Relaxed structures from a DFT study of Si substituting for Sc at the coincidence interface of Al3Sc(111) with Ta-terminated WC-type TaN(0001)

They can include metastable forms and reference structures, such as a clean host or a free molecule. Learned potentials proposed many of the starting structures, and made any amorphous part.

A periodic cell (Al54N36Sc17SiTa48), relaxed in r2SCAN with the first 36 atoms held:
156
Lattice="8.6688 5.0049 0 -8.6688 5.0049 0 -2.8896 1.6683 25.4146" pbc="T T T"
N -4.333 2.505 21.137
N -1.443 2.498 21.141
N -8.674 5.012 21.141
N -5.771 5.012 21.141
N -2.895 5.012 21.141
N 0.008 5.012 21.141
N 2.885 5.012 21.141
N -7.223 7.51 21.137
N -4.333 7.503 21.141
N -1.443 7.51 21.137
N 1.446 7.503 21.141
N -2.881 10.017 21.141
Ta -5.78 3.341 22.597
Ta -2.886 3.341 22.597
Ta -0.001 3.341 22.597
Ta -10.112 5.842 22.645
Ta -7.223 5.839 22.597
Ta -4.333 5.842 22.645
Ta -1.443 5.839 22.597
Ta 1.446 5.842 22.645
Ta 4.336 5.839 22.597
Ta -5.775 8.346 22.597
Ta -2.89 8.346 22.597
Ta 0.004 8.346 22.597
Al -1.443 2.571 24.921
Al -8.611 4.975 24.921
Al -5.834 4.975 24.921
Al -2.831 4.975 24.921
Al -0.055 4.975 24.921
Al 2.948 4.975 24.921
Al -4.333 7.576 24.921
Al 1.446 7.576 24.921
Al -2.945 9.98 24.921
Sc -4.333 2.505 25.113
Sc -7.223 7.51 25.113
Sc -1.443 7.51 25.113
Al -2.906 1.681 1.987
Al 0.021 1.682 1.995
Al 1.446 4.149 1.995
Sc -7.223 4.171 1.957
Al -4.334 4.151 1.987
Sc -1.445 4.173 1.957
Sc 4.336 4.173 1.957
Al -5.797 6.687 1.995
Al -2.872 6.685 1.988
Al -0.016 6.685 1.987
Al 2.908 6.685 1.987
Al -1.444 9.156 1.987
Sc -4.333 2.504 4.337
Sc -1.444 7.509 4.337
Al -1.442 2.511 4.363
Sc 1.446 2.504 4.368
Al -8.66 5.005 4.365
Al -5.785 5.004 4.364
Al -2.884 5.005 4.355
Al -0.004 5.002 4.365
Al 2.897 5.002 4.364
Al 5.777 5.005 4.355
Al -4.334 7.516 4.363
Al 1.446 7.514 4.354
Sc -1.44 0.838 6.722
Al -5.779 3.342 6.716
Al -2.885 3.338 6.716
Sc -4.335 5.844 6.723
Al -1.441 5.841 6.716
Sc 1.447 5.838 6.722
Al 4.335 5.841 6.716
Al -2.889 8.342 6.717
Al 0.003 8.347 6.715
Al 0.005 3.337 6.76
Al 2.889 3.337 6.76
Al -7.222 5.846 6.759
Al -2.852 1.679 9.069
Al -4.357 4.203 9.07
Sc -1.493 4.204 9.089
Sc 4.388 4.203 9.089
Al 0.013 6.641 9.069
Al 2.881 6.642 9.068
Al -2.922 6.684 9.069
Sc 1.447 9.123 9.089
Al -1.418 9.208 9.071
Al 0.055 1.701 9.222
Al 1.447 4.113 9.225
Al -5.831 6.706 9.225
Sc -4.331 2.506 11.354
Sc -1.442 7.511 11.354
Al -1.379 2.533 11.563
Al 0.012 4.942 11.565
Al 2.883 4.942 11.565
Al -5.831 5.05 11.562
Al -2.853 4.989 11.583
Al 5.749 4.989 11.582
Al -8.611 5.051 11.563
Al -4.394 7.537 11.564
Al 1.447 7.552 11.583
Si 1.449 2.511 11.796
Ta -4.318 5.834 13.839
Ta 1.447 5.86 13.839
Ta -1.457 10.84 13.838
Ta -2.874 3.327 13.901
Ta 0.003 3.341 13.916
Ta -5.771 3.359 13.901
Ta -7.221 5.844 13.915
Ta -1.424 5.84 13.901
Ta 4.319 5.839 13.901
Ta -5.777 8.346 13.916
Ta -2.9 8.333 13.9
Ta -0.003 8.364 13.901
N -2.887 5.009 15.348
N 1.447 7.512 15.348
N -2.888 10.014 15.348
N -4.333 2.506 15.361
N -1.442 2.499 15.361
N -8.672 5.013 15.361
N -5.772 5.013 15.361
N 0.008 5.012 15.361
N 2.885 5.012 15.361
N -7.222 7.511 15.377
N -4.333 7.504 15.361
N -1.443 7.511 15.361
Ta -5.777 3.34 16.796
Ta -2.888 3.34 16.796
Ta 0.002 3.341 16.803
Ta -10.113 5.842 16.791
Ta -7.222 5.843 16.803
Ta -4.332 5.842 16.791
Ta -1.443 5.844 16.796
Ta 1.447 5.844 16.791
Ta 4.337 5.844 16.796
Ta -5.777 8.345 16.803
Ta -2.887 8.345 16.796
Ta 0.001 8.345 16.796
N -4.333 2.506 18.249
N -2.89 5.01 18.248
N -1.443 7.511 18.249
N 1.447 7.509 18.248
N -2.885 10.015 18.248
N -1.444 2.503 18.25
N -8.67 5.01 18.25
N -5.775 5.009 18.25
N 0.004 5.011 18.25
N 2.89 5.011 18.25
N -7.222 7.511 18.254
N -4.332 7.508 18.25
Ta -5.778 3.34 19.701
Ta -2.888 3.34 19.701
Ta 0.001 3.34 19.702
Ta -10.112 5.842 19.706
Ta -7.222 5.842 19.702
Ta -4.332 5.842 19.706
Ta -1.443 5.843 19.7
Ta 1.447 5.843 19.706
Ta 4.336 5.843 19.7
Ta -5.777 8.345 19.702
Ta -2.888 8.345 19.701
Ta 0.002 8.345 19.7

A periodic cell (Al54N36Sc17SiTa48), relaxed in r2SCAN with the first 36 atoms held:
156
Lattice="8.6688 5.0049 0 -8.6688 5.0049 0 -2.8896 1.6683 25.4146" pbc="T T T"
N -4.333 2.505 21.137
N -1.443 2.498 21.141
N -8.674 5.012 21.141
N -5.771 5.012 21.141
N -2.895 5.012 21.141
N 0.008 5.012 21.141
N 2.885 5.012 21.141
N -7.223 7.51 21.137
N -4.333 7.503 21.141
N -1.443 7.51 21.137
N 1.446 7.503 21.141
N -2.881 10.017 21.141
Ta -5.78 3.341 22.597
Ta -2.886 3.341 22.597
Ta -0.001 3.341 22.597
Ta -10.112 5.842 22.645
Ta -7.223 5.839 22.597
Ta -4.333 5.842 22.645
Ta -1.443 5.839 22.597
Ta 1.446 5.842 22.645
Ta 4.336 5.839 22.597
Ta -5.775 8.346 22.597
Ta -2.89 8.346 22.597
Ta 0.004 8.346 22.597
Al -1.443 2.571 24.921
Al -8.611 4.975 24.921
Al -5.834 4.975 24.921
Al -2.831 4.975 24.921
Al -0.055 4.975 24.921
Al 2.948 4.975 24.921
Al -4.333 7.576 24.921
Al 1.446 7.576 24.921
Al -2.945 9.98 24.921
Sc -4.333 2.505 25.113
Sc -7.223 7.51 25.113
Sc -1.443 7.51 25.113
Al -2.906 1.682 1.984
Al 0.018 1.682 1.984
Sc -7.224 4.173 1.954
Al -4.333 4.151 1.984
Sc -1.444 4.174 1.964
Al 1.445 4.151 1.985
Sc 4.335 4.174 1.954
Al -5.8 6.689 1.976
Al -2.871 6.686 1.983
Al -0.018 6.686 1.983
Al 2.911 6.688 1.976
Al -1.445 9.153 1.977
Sc 1.451 2.502 4.325
Al -8.66 5.008 4.349
Al -5.782 5 4.35
Al 5.772 5.009 4.349
Al -4.33 7.518 4.347
Sc -1.444 7.515 4.324
Al 1.442 7.515 4.347
Sc 4.33 7.507 4.323
Al -1.444 2.507 4.359
Al -2.886 5.006 4.361
Al -0.001 5.006 4.364
Al 2.894 5.001 4.35
Al -5.766 3.349 6.715
Al 2.879 3.351 6.719
Al -7.237 5.847 6.715
Al 4.35 5.849 6.714
Sc 7.227 5.81 6.693
Sc -4.362 5.861 6.693
Sc 1.474 5.858 6.697
Al -2.893 8.331 6.716
Al 0.006 8.329 6.718
Al -2.845 3.365 6.758
Al -0.042 3.363 6.763
Al -1.444 5.794 6.761
Al -2.834 1.719 9.046
Al -4.265 4.2 9.047
Al -0.053 1.731 9.053
Sc -7.219 4.177 9.105
Al 1.36 4.196 9.057
Sc 4.336 4.178 9.107
Al -2.862 6.602 9.053
Al -0.027 6.591 9.056
Al -5.752 6.664 9.072
Al 2.867 6.662 9.069
Al -1.442 9.207 9.072
Si -1.52 4.135 9.471
Sc 1.472 2.494 11.359
Sc -1.441 7.54 11.358
Sc 4.321 7.502 11.353
Al -1.435 2.535 11.591
Al -8.635 5 11.577
Al -5.801 4.987 11.579
Al -2.858 5.001 11.592
Al -0.029 4.992 11.575
Al 2.915 4.991 11.579
Al 5.75 4.999 11.579
Al -4.323 7.544 11.578
Al 1.442 7.542 11.579
Ta -4.341 5.847 13.832
Ta 1.455 5.848 13.832
Ta -1.442 10.839 13.832
Ta -5.775 3.343 13.917
Ta -2.886 3.341 13.908
Ta 0.001 3.343 13.904
Ta -7.225 5.844 13.917
Ta -1.442 5.842 13.904
Ta 4.34 5.844 13.917
Ta -5.778 8.349 13.916
Ta -2.888 8.343 13.917
Ta 0.004 8.343 13.917
N -4.332 2.506 15.377
N -1.442 2.502 15.357
N -8.671 5.01 15.363
N -5.774 5.012 15.363
N -2.892 5.011 15.357
N 0.006 5.011 15.357
N 2.889 5.012 15.363
N -7.222 7.512 15.376
N -4.333 7.506 15.363
N -1.442 7.511 15.376
N 1.449 7.507 15.363
N -2.883 10.015 15.363
Ta -5.776 3.34 16.802
Ta -2.887 3.34 16.799
Ta 0.002 3.34 16.799
Ta -10.112 5.843 16.793
Ta -7.222 5.844 16.802
Ta -4.332 5.842 16.793
Ta -1.443 5.843 16.798
Ta 1.446 5.842 16.793
Ta 4.337 5.843 16.802
Ta -5.778 8.345 16.802
Ta -2.887 8.345 16.802
Ta 0.002 8.345 16.802
N -4.332 2.506 18.253
N -1.443 2.503 18.251
N -8.67 5.01 18.252
N -5.775 5.01 18.252
N -2.89 5.01 18.251
N 0.004 5.01 18.251
N 2.889 5.01 18.252
N -7.223 7.511 18.253
N -4.332 7.508 18.252
N -1.443 7.51 18.253
N 1.447 7.508 18.252
N -2.885 10.015 18.252
Ta -5.777 3.34 19.702
Ta -2.888 3.34 19.702
Ta 0.002 3.34 19.701
Ta -10.112 5.843 19.707
Ta -7.222 5.843 19.702
Ta -4.332 5.843 19.707
Ta -1.443 5.842 19.701
Ta 1.446 5.842 19.707
Ta 4.336 5.843 19.702
Ta -5.778 8.345 19.702
Ta -2.888 8.345 19.702
Ta 0.002 8.345 19.702

A slab (Al54N36Sc17SiTa48), relaxed in r2SCAN with the first 36 atoms held:
156
Lattice="8.6688 5.0049 0 -8.6688 5.0049 0 0 0 36.1" pbc="T T F"
N -0.005 0.007 13.74
N -4.333 2.506 13.737
N -1.443 2.498 13.74
N 1.446 2.506 13.737
N -5.771 5.012 13.74
N -2.895 5.012 13.74
N 0.008 5.012 13.74
N 2.885 5.012 13.74
N 5.788 5.012 13.74
N -4.333 7.503 13.74
N -1.443 7.511 13.737
N 1.446 7.503 13.74
Ta -1.443 0.837 15.244
Ta 1.446 0.835 15.197
Ta -5.78 3.341 15.197
Ta -2.886 3.341 15.197
Ta -0.001 3.341 15.197
Ta 2.894 3.341 15.197
Ta 5.779 3.341 15.197
Ta -4.333 5.842 15.244
Ta -1.443 5.84 15.197
Ta 1.447 5.842 15.244
Ta 4.336 5.84 15.197
Ta 0.004 8.346 15.197
Al -1.443 2.571 17.52
Al 4.336 2.571 17.52
Al -8.611 4.976 17.52
Al -5.834 4.976 17.52
Al -2.831 4.976 17.52
Al -0.055 4.976 17.52
Al 2.948 4.976 17.52
Al 5.724 4.976 17.52
Al 1.446 7.576 17.52
Sc -4.333 2.506 17.713
Sc 1.446 2.506 17.713
Sc -1.443 7.511 17.713
Si 1.447 2.504 4.556
Ta -1.417 0.853 6.49
Ta -2.912 3.363 6.503
Ta -0.027 3.357 6.481
Ta 2.919 3.358 6.481
Ta 5.804 3.364 6.503
Ta -7.223 5.81 6.481
Ta 1.446 5.813 6.491
Ta -4.36 5.859 6.49
Ta -1.476 5.852 6.503
Ta 4.368 5.852 6.503
Ta 0.01 8.312 6.503
Ta 2.883 8.313 6.503
N 1.446 2.506 7.948
N -4.333 2.506 7.979
N -1.455 2.507 7.979
N -5.773 4.998 7.979
N -2.902 5.016 7.97
N -0.005 5.018 7.979
N 2.898 5.018 7.979
N 5.794 5.017 7.971
N -4.322 7.512 7.979
N -1.443 7.511 7.979
N 1.446 7.495 7.971
N -0.003 10.003 7.979
Ta -1.441 0.839 9.396
Ta 1.446 0.837 9.389
Ta -5.779 3.338 9.4
Ta -2.89 3.342 9.4
Ta 0 3.341 9.389
Ta 2.892 3.341 9.389
Ta 5.782 3.342 9.4
Ta -4.335 5.844 9.396
Ta -1.446 5.843 9.4
Ta 1.446 5.84 9.396
Ta 4.338 5.843 9.4
Ta 0.002 8.343 9.4
N 1.446 2.506 10.846
N 0.002 0.004 10.852
N -4.333 2.506 10.853
N -1.443 2.506 10.852
N 4.335 2.506 10.852
N -5.778 5.009 10.852
N -2.891 5.01 10.855
N 0.002 5.008 10.852
N 2.891 5.008 10.852
N 5.784 5.01 10.855
N -1.443 7.511 10.853
N 1.446 7.507 10.855
Ta -1.443 0.838 12.307
Ta 1.446 0.838 12.299
Ta -5.778 3.34 12.302
Ta -2.888 3.34 12.302
Ta 0.002 3.34 12.299
Ta 2.891 3.34 12.299
Ta 5.781 3.34 12.302
Ta -4.334 5.843 12.307
Ta -1.444 5.843 12.302
Ta 1.446 5.842 12.307
Ta 4.336 5.842 12.302
Ta 0.002 8.345 12.302
Sc -1.444 0.837 19.963
Al -5.795 3.351 20.003
Al -2.87 3.352 20.004
Al -0.017 3.351 20.005
Al 2.91 3.352 20.002
Al 5.763 3.351 20.003
Al -7.223 5.819 20
Sc -4.332 5.843 19.962
Al -1.444 5.819 20.003
Sc 1.446 5.842 19.962
Al 4.336 5.819 20
Al 0.019 8.357 20.002
Al -2.888 1.673 22.371
Al -0.004 1.672 22.372
Al 2.892 1.672 22.369
Sc -7.224 4.176 22.351
Al -4.334 4.18 22.37
Sc -1.445 4.175 22.357
Al 1.444 4.18 22.371
Sc 4.334 4.176 22.352
Al 7.224 4.18 22.368
Al -2.891 6.676 22.371
Al 0.001 6.677 22.371
Al 2.886 6.678 22.369
Al 0.002 0.012 24.721
Al -1.447 2.513 24.736
Sc 1.438 2.514 24.749
Al 4.338 2.509 24.723
Al -5.777 5.008 24.72
Al -2.888 5.011 24.736
Al -0.003 5.01 24.736
Al 2.885 5.007 24.723
Al 5.775 5.016 24.722
Al 1.438 7.515 24.722
Sc -4.331 2.514 24.75
Sc -1.447 7.508 24.752
Sc 7.22 5.836 27.049
Sc -4.35 5.856 27.049
Sc 1.451 5.857 27.049
Al 1.436 0.877 27.119
Al -5.756 3.338 27.122
Al 2.856 3.336 27.124
Al 4.335 5.881 27.121
Al -2.873 8.333 27.123
Al -0.026 8.332 27.122
Al -2.868 3.361 27.242
Al -0.029 3.361 27.237
Al -1.448 5.821 27.242
Sc -7.231 4.188 29.411
Sc 4.327 4.187 29.414
Al 0.082 1.69 29.474
Al -4.382 4.109 29.477
Al 1.477 4.109 29.478
Al 5.683 6.69 29.479
Al -2.853 6.762 29.482
Al -0.048 6.763 29.479
Al 2.894 1.678 29.583
Al 7.218 4.199 29.584
Al 2.871 6.685 29.585

A slab (Al54N36Sc17SiTa48), relaxed in r2SCAN with the first 36 atoms held:
156
Lattice="8.6688 5.0049 0 -8.6688 5.0049 0 0 0 36.1" pbc="T T F"
N -0.005 0.007 13.74
N -4.333 2.506 13.737
N -1.443 2.498 13.74
N 1.446 2.506 13.737
N -5.771 5.012 13.74
N -2.895 5.012 13.74
N 0.008 5.012 13.74
N 2.885 5.012 13.74
N 5.788 5.012 13.74
N -4.333 7.503 13.74
N -1.443 7.511 13.737
N 1.446 7.503 13.74
Ta -1.443 0.837 15.244
Ta 1.446 0.835 15.197
Ta -5.78 3.341 15.197
Ta -2.886 3.341 15.197
Ta -0.001 3.341 15.197
Ta 2.894 3.341 15.197
Ta 5.779 3.341 15.197
Ta -4.333 5.842 15.244
Ta -1.443 5.84 15.197
Ta 1.447 5.842 15.244
Ta 4.336 5.84 15.197
Ta 0.004 8.346 15.197
Al -1.443 2.571 17.52
Al 4.336 2.571 17.52
Al -8.611 4.976 17.52
Al -5.834 4.976 17.52
Al -2.831 4.976 17.52
Al -0.055 4.976 17.52
Al 2.948 4.976 17.52
Al 5.724 4.976 17.52
Al 1.446 7.576 17.52
Sc -4.333 2.506 17.713
Sc 1.446 2.506 17.713
Sc -1.443 7.511 17.713
Ta -1.444 0.838 6.499
Ta 1.446 0.838 6.499
Ta -5.778 3.34 6.499
Ta -2.888 3.34 6.499
Ta 0.001 3.34 6.499
Ta 2.891 3.34 6.499
Ta 5.78 3.34 6.499
Ta -4.333 5.843 6.499
Ta -1.444 5.843 6.499
Ta 1.446 5.843 6.499
Ta 4.336 5.843 6.499
Ta 0.001 8.345 6.499
N 0.001 0.004 7.973
N -4.333 2.506 7.973
N -1.443 2.506 7.973
N 1.446 2.506 7.973
N 4.336 2.506 7.973
N -5.778 5.009 7.973
N -2.888 5.009 7.973
N 0.001 5.009 7.973
N 2.891 5.009 7.973
N 5.781 5.009 7.973
N -1.443 7.511 7.973
N 1.446 7.511 7.973
Ta -1.443 0.838 9.397
Ta 1.446 0.838 9.396
Ta -5.778 3.34 9.396
Ta -2.888 3.34 9.396
Ta 0.001 3.34 9.396
Ta 2.891 3.34 9.396
Ta 5.781 3.34 9.396
Ta -4.333 5.843 9.397
Ta -1.443 5.843 9.396
Ta 1.446 5.843 9.397
Ta 4.336 5.843 9.396
Ta 0.001 8.345 9.396
N 0 0.004 10.852
N -4.333 2.506 10.851
N -1.443 2.505 10.851
N 1.446 2.506 10.851
N 4.336 2.505 10.851
N -5.777 5.009 10.852
N -2.889 5.009 10.852
N 0.002 5.009 10.851
N 2.89 5.009 10.852
N 5.782 5.009 10.852
N -1.443 7.511 10.851
N 1.446 7.51 10.852
Ta -1.443 0.838 12.307
Ta 1.446 0.838 12.302
Ta -5.778 3.34 12.302
Ta -2.888 3.34 12.302
Ta 0.001 3.34 12.301
Ta 2.891 3.34 12.302
Ta 5.781 3.34 12.302
Ta -4.333 5.843 12.307
Ta -1.444 5.843 12.301
Ta 1.446 5.843 12.307
Ta 4.336 5.843 12.302
Ta 0.001 8.345 12.302
Sc -1.445 0.837 19.962
Al -5.796 3.351 20.004
Al -2.873 3.353 20.009
Al -0.017 3.352 20.007
Al 2.909 3.353 20
Al 5.763 3.351 20.004
Al -7.224 5.82 19.999
Sc -4.333 5.843 19.963
Al -1.445 5.823 20.007
Sc 1.447 5.844 19.961
Al 4.334 5.823 20.002
Al 0.015 8.357 20.004
Al -2.893 1.676 22.373
Al -0.009 1.673 22.367
Al 2.895 1.671 22.366
Sc -7.227 4.178 22.353
Al -4.338 4.181 22.376
Sc -1.448 4.178 22.374
Al 1.442 4.184 22.365
Sc 4.332 4.178 22.351
Al 7.22 4.181 22.367
Al -2.894 6.68 22.377
Al -0.003 6.68 22.373
Al 2.884 6.681 22.368
Al -0.007 0.012 24.718
Al -1.443 2.515 24.744
Sc 1.445 2.51 24.717
Al 4.33 2.511 24.734
Al -5.781 5.015 24.732
Al -0.004 5.008 24.743
Al 2.883 5.015 24.718
Al 5.765 5.021 24.726
Al 1.429 7.524 24.729
Sc -4.343 2.524 24.755
Al -2.889 5.012 24.766
Sc -1.461 7.514 24.756
Al 1.418 0.879 27.105
Al 2.846 3.349 27.107
Al -5.772 3.362 27.138
Sc 7.209 5.809 27.053
Sc -4.38 5.873 27.077
Sc 1.469 5.879 27.051
Al 4.334 5.893 27.117
Al -2.899 8.333 27.139
Al -0.039 8.327 27.116
Al -2.869 3.355 27.213
Al -0.009 3.352 27.165
Al -1.443 5.819 27.214
Al -0.028 1.756 29.43
Al 1.374 4.166 29.434
Sc 4.283 4.233 29.422
Sc 1.371 9.21 29.419
Al -2.923 1.754 29.484
Si -1.99 4.476 29.509
Al -0.077 6.674 29.482
Al 2.775 1.745 29.609
Al -4.505 4.236 29.617
Al 7.164 4.159 29.588
Al 2.881 6.748 29.584
Al -3.018 6.795 29.619

A slab (Al54N36Sc17SiTa48), relaxed in r2SCAN with the first 36 atoms held:
156
Lattice="8.6688 5.0049 0 -8.6688 5.0049 0 0 0 36.1" pbc="T T F"
N -0.005 0.007 13.74
N -4.333 2.506 13.737
N -1.443 2.498 13.74
N 1.446 2.506 13.737
N -5.771 5.012 13.74
N -2.895 5.012 13.74
N 0.008 5.012 13.74
N 2.885 5.012 13.74
N 5.788 5.012 13.74
N -4.333 7.503 13.74
N -1.443 7.511 13.737
N 1.446 7.503 13.74
Ta -1.443 0.837 15.244
Ta 1.446 0.835 15.197
Ta -5.78 3.341 15.197
Ta -2.886 3.341 15.197
Ta -0.001 3.341 15.197
Ta 2.894 3.341 15.197
Ta 5.779 3.341 15.197
Ta -4.333 5.842 15.244
Ta -1.443 5.84 15.197
Ta 1.447 5.842 15.244
Ta 4.336 5.84 15.197
Ta 0.004 8.346 15.197
Al -1.443 2.571 17.52
Al 4.336 2.571 17.52
Al -8.611 4.976 17.52
Al -5.834 4.976 17.52
Al -2.831 4.976 17.52
Al -0.055 4.976 17.52
Al 2.948 4.976 17.52
Al 5.724 4.976 17.52
Al 1.446 7.576 17.52
Sc -4.333 2.506 17.713
Sc 1.446 2.506 17.713
Sc -1.443 7.511 17.713
Si 0.009 1.663 4.518
Ta -5.762 3.34 6.499
Ta -2.891 3.342 6.504
Ta 2.895 3.342 6.504
Ta 5.765 3.34 6.498
Ta 0.001 3.364 6.484
Ta -7.199 5.83 6.486
Ta -4.322 5.83 6.498
Ta 4.327 5.83 6.498
Ta 7.204 5.831 6.485
Ta -1.435 5.856 6.498
Ta 1.439 5.856 6.498
Ta 0.002 8.341 6.504
N -4.334 2.508 7.97
N -1.447 2.508 7.966
N 1.45 2.508 7.966
N 4.338 2.508 7.97
N -8.667 5.004 7.966
N -5.764 5.001 7.972
N -2.89 5.009 7.97
N 0.002 5.023 7.971
N 2.894 5.009 7.97
N 5.768 5.001 7.972
N -1.442 7.508 7.97
N 1.445 7.508 7.97
Ta -1.444 0.837 9.395
Ta 1.447 0.837 9.394
Ta -5.778 3.34 9.399
Ta -2.888 3.34 9.399
Ta 0.002 3.341 9.394
Ta 2.891 3.34 9.398
Ta 5.781 3.34 9.399
Ta -4.333 5.843 9.399
Ta -1.444 5.842 9.399
Ta 1.447 5.842 9.399
Ta 4.336 5.843 9.398
Ta 0.002 8.346 9.398
N 0.001 0.005 10.85
N -1.442 2.504 10.85
N 1.445 2.505 10.849
N -4.333 2.506 10.851
N 4.336 2.505 10.851
N -5.777 5.009 10.851
N -2.889 5.009 10.851
N 0.002 5.008 10.85
N 2.891 5.009 10.851
N 5.782 5.009 10.85
N -1.443 7.511 10.851
N 1.446 7.51 10.851
Ta -1.443 0.838 12.307
Ta 1.446 0.838 12.301
Ta -5.778 3.34 12.303
Ta -2.888 3.34 12.302
Ta 0.001 3.34 12.301
Ta 2.891 3.34 12.302
Ta 5.781 3.34 12.303
Ta -4.333 5.843 12.308
Ta -1.443 5.843 12.303
Ta 1.446 5.842 12.308
Ta 4.336 5.843 12.303
Ta 0.002 8.345 12.302
Sc -1.444 0.837 19.963
Al -5.796 3.351 20.003
Al -2.87 3.352 20.004
Al -0.017 3.351 20.005
Al 2.91 3.352 20.002
Al 5.763 3.351 20.003
Al -7.223 5.819 20.001
Sc -4.332 5.843 19.962
Al -1.444 5.819 20.003
Sc 1.446 5.842 19.962
Al 4.336 5.818 20
Al 0.019 8.357 20.002
Al -2.888 1.673 22.371
Al -0.004 1.672 22.372
Al 2.892 1.672 22.369
Sc -7.224 4.176 22.351
Al -4.334 4.18 22.37
Sc -1.445 4.175 22.357
Al 1.444 4.18 22.371
Sc 4.334 4.176 22.352
Al 7.224 4.18 22.368
Al -2.891 6.676 22.371
Al 0.002 6.677 22.37
Al 2.886 6.678 22.369
Al 0.002 0.012 24.721
Al -1.447 2.513 24.736
Sc 1.438 2.514 24.749
Al 4.338 2.509 24.723
Al -5.777 5.008 24.72
Al -2.888 5.011 24.736
Al -0.003 5.01 24.736
Al 2.885 5.007 24.723
Al 5.775 5.016 24.722
Al 1.438 7.515 24.722
Sc -4.331 2.514 24.75
Sc -1.447 7.508 24.752
Sc 7.22 5.836 27.049
Sc -4.35 5.856 27.048
Sc 1.452 5.857 27.049
Al 1.436 0.877 27.119
Al -5.756 3.338 27.122
Al 2.856 3.336 27.124
Al 4.335 5.881 27.121
Al -2.873 8.334 27.123
Al -0.026 8.332 27.122
Al -2.869 3.361 27.242
Al -0.029 3.361 27.237
Al -1.448 5.821 27.242
Sc -7.231 4.188 29.412
Sc 4.327 4.187 29.415
Al 0.082 1.69 29.474
Al -4.381 4.11 29.477
Al 1.477 4.11 29.478
Al 5.683 6.69 29.478
Al -2.853 6.762 29.481
Al -0.048 6.763 29.479
Al 2.894 1.679 29.583
Al 7.218 4.199 29.584
Al 2.871 6.685 29.585

A slab (Al54N36Sc17SiTa48), relaxed in r2SCAN with the first 36 atoms held:
156
Lattice="8.6688 5.0049 0 -8.6688 5.0049 0 0 0 36.1" pbc="T T F"
N -0.005 0.007 13.74
N -4.333 2.506 13.737
N -1.443 2.498 13.74
N 1.446 2.506 13.737
N -5.771 5.012 13.74
N -2.895 5.012 13.74
N 0.008 5.012 13.74
N 2.885 5.012 13.74
N 5.788 5.012 13.74
N -4.333 7.503 13.74
N -1.443 7.511 13.737
N 1.446 7.503 13.74
Ta -1.443 0.837 15.244
Ta 1.446 0.835 15.197
Ta -5.78 3.341 15.197
Ta -2.886 3.341 15.197
Ta -0.001 3.341 15.197
Ta 2.894 3.341 15.197
Ta 5.779 3.341 15.197
Ta -4.333 5.842 15.244
Ta -1.443 5.84 15.197
Ta 1.447 5.842 15.244
Ta 4.336 5.84 15.197
Ta 0.004 8.346 15.197
Al -1.443 2.571 17.52
Al 4.336 2.571 17.52
Al -8.611 4.976 17.52
Al -5.834 4.976 17.52
Al -2.831 4.976 17.52
Al -0.055 4.976 17.52
Al 2.948 4.976 17.52
Al 5.724 4.976 17.52
Al 1.446 7.576 17.52
Sc -4.333 2.506 17.713
Sc 1.446 2.506 17.713
Sc -1.443 7.511 17.713
Ta -1.444 0.838 6.499
Ta 1.446 0.838 6.499
Ta -5.778 3.34 6.499
Ta -2.888 3.34 6.499
Ta 0.001 3.34 6.499
Ta 2.891 3.34 6.499
Ta 5.78 3.34 6.499
Ta -4.333 5.843 6.499
Ta -1.444 5.843 6.499
Ta 1.446 5.843 6.499
Ta 4.336 5.843 6.499
Ta 0.001 8.345 6.499
N 0.001 0.004 7.973
N -4.333 2.506 7.973
N -1.443 2.506 7.973
N 1.446 2.506 7.973
N 4.336 2.506 7.973
N -5.778 5.009 7.973
N -2.888 5.009 7.973
N 0.001 5.009 7.973
N 2.891 5.009 7.973
N 5.781 5.009 7.973
N -1.443 7.511 7.973
N 1.446 7.511 7.973
Ta -1.443 0.838 9.397
Ta 1.446 0.838 9.396
Ta -5.778 3.34 9.396
Ta -2.888 3.34 9.396
Ta 0.001 3.34 9.396
Ta 2.891 3.34 9.396
Ta 5.781 3.34 9.396
Ta -4.333 5.843 9.397
Ta -1.443 5.843 9.396
Ta 1.446 5.843 9.397
Ta 4.336 5.843 9.396
Ta 0.001 8.345 9.396
N 0 0.004 10.852
N -4.333 2.506 10.851
N -1.443 2.505 10.851
N 1.446 2.506 10.851
N 4.336 2.505 10.852
N -5.777 5.009 10.852
N -2.889 5.009 10.852
N 0.002 5.009 10.851
N 2.89 5.009 10.852
N 5.782 5.009 10.852
N -1.443 7.511 10.851
N 1.446 7.51 10.852
Ta -1.443 0.838 12.307
Ta 1.446 0.838 12.302
Ta -5.778 3.34 12.302
Ta -2.888 3.34 12.302
Ta 0.001 3.34 12.302
Ta 2.891 3.34 12.302
Ta 5.781 3.34 12.302
Ta -4.333 5.843 12.307
Ta -1.444 5.843 12.301
Ta 1.446 5.843 12.307
Ta 4.336 5.843 12.302
Ta 0.001 8.345 12.302
Sc -1.444 0.838 19.964
Al -5.793 3.349 20.005
Al -2.872 3.351 20.009
Al -0.016 3.35 20.01
Al 2.905 3.35 20.004
Al 5.762 3.351 20.001
Al -7.223 5.821 20.002
Sc -4.334 5.843 19.961
Al -1.444 5.82 20.004
Sc 1.448 5.841 19.961
Al 4.335 5.822 20.002
Al 0.02 8.357 20
Al -2.89 1.672 22.376
Al -0.003 1.671 22.377
Al 2.888 1.669 22.367
Sc -7.225 4.173 22.353
Al -4.335 4.175 22.372
Sc -1.445 4.176 22.374
Al 1.445 4.174 22.371
Sc 4.334 4.174 22.351
Al 7.224 4.186 22.368
Al -2.895 6.673 22.368
Al 0.004 6.674 22.367
Al 2.889 6.674 22.367
Al -0.005 0.007 24.73
Al 4.333 2.507 24.721
Al -5.781 4.997 24.725
Al -2.887 5.012 24.744
Al -0.006 5.012 24.744
Al 2.887 4.998 24.724
Al 5.781 5.012 24.731
Sc -1.447 7.519 24.719
Al 1.442 7.512 24.721
Sc -4.331 2.501 24.755
Al -1.447 2.514 24.767
Sc 1.437 2.5 24.754
Sc -4.379 5.857 27.048
Sc 1.483 5.858 27.048
Al 1.424 0.852 27.137
Al -5.744 3.328 27.121
Al 2.847 3.327 27.12
Sc 7.221 5.805 27.079
Al 4.35 5.859 27.14
Al -2.877 8.316 27.11
Al -0.017 8.316 27.108
Al -2.874 3.365 27.214
Al -0.017 3.361 27.209
Al -1.449 5.838 27.172
Sc 4.314 4.128 29.427
Al -2.85 6.639 29.439
Al -0.046 6.641 29.432
Sc 1.455 9.132 29.424
Si -1.443 3.604 29.505
Al -4.286 4.127 29.487
Al 1.389 4.126 29.486
Al 0.032 1.536 29.607
Al 2.835 1.66 29.579
Al 5.739 6.542 29.608
Al 2.929 6.662 29.59
Al -1.449 9.075 29.622
